Relaxed structures: Ba2HgO3

In Ba2HgO3, every Ba atom was replaced by Ca or Sr. Each began in the structure of Ba2HgO3, and the atoms and the lattice relaxed within its symmetry.

Ba2HgO3 (R-3m), relaxed in PBEsol (Quantum ESPRESSO):
{"group": "R-3m", "cell": {"a": 4.011, "c": 28.889}, "sites": [["Ba", "6c", 0, 0, 0.2208], ["Hg", "3a", 0, 0, 0], ["O", "3b", 0, 0, 0.5], ["O", "6c", 0, 0, 0.0678]]}

Ba2HgO3 (R-3m), relaxed in SCAN+rVV10 (VASP):
{"group": "R-3m", "cell": {"a": 4.004, "c": 29.002}, "sites": [["Ba", "6c", 0, 0, 0.2207], ["Hg", "3a", 0, 0, 0], ["O", "3b", 0, 0, 0.5], ["O", "6c", 0, 0, 0.0679]]}

Ca2HgO3 (R-3m), relaxed in SCAN+rVV10 (VASP):
{"group": "R-3m", "cell": {"a": 3.483, "c": 27.056}, "sites": [["Ca", "6c", 0, 0, 0.2173], ["Hg", "3a", 0, 0, 0], ["O", "3b", 0, 0, 0.5], ["O", "6c", 0, 0, 0.0729]]}

Sr2HgO3 (R-3m), relaxed in PBEsol (Quantum ESPRESSO) (doubtful: two programs disagree under PBEsol):
{"group": "R-3m", "cell": {"a": 3.725, "c": 27.867}, "sites": [["Hg", "3a", 0, 0, 0], ["O", "3b", 0, 0, 0.5], ["O", "6c", 0, 0, 0.0703], ["Sr", "6c", 0, 0, 0.2191]]}

Sr2HgO3 (R-3m), relaxed in SCAN+rVV10 (VASP):
{"group": "R-3m", "cell": {"a": 3.733, "c": 28.045}, "sites": [["Hg", "3a", 0, 0, 0], ["O", "3b", 0, 0, 0.5], ["O", "6c", 0, 0, 0.0702], ["Sr", "6c", 0, 0, 0.2191]]}

Sr2HgO3 (R-3m), held on the lattice of Ba2HgO3, relaxed in HSE06 (VASP):
{"group": "R-3m", "cell": {"a": 4.027, "c": 29.122}, "sites": [["Hg", "3a", 0, 0, 0], ["O", "3b", 0, 0, 0.5], ["O", "6c", 0, 0, 0.069], ["Sr", "6c", 0, 0, 0.22]]}

Sr2HgO3 (R-3m), held on the lattice of Ba2HgO3, relaxed in PBEsol (Quantum ESPRESSO):
{"group": "R-3m", "cell": {"a": 4.01, "c": 28.891}, "sites": [["Hg", "3a", 0, 0, 0], ["O", "3b", 0, 0, 0.5], ["O", "6c", 0, 0, 0.0692], ["Sr", "6c", 0, 0, 0.2203]]}

Sr2HgO3 (R-3m), held on the lattice of Ba2HgO3, relaxed in SCAN+rVV10 (VASP):
{"group": "R-3m", "cell": {"a": 4.004, "c": 29.001}, "sites": [["Hg", "3a", 0, 0, 0], ["O", "3b", 0, 0, 0.5], ["O", "6c", 0, 0, 0.0693], ["Sr", "6c", 0, 0, 0.2202]]}
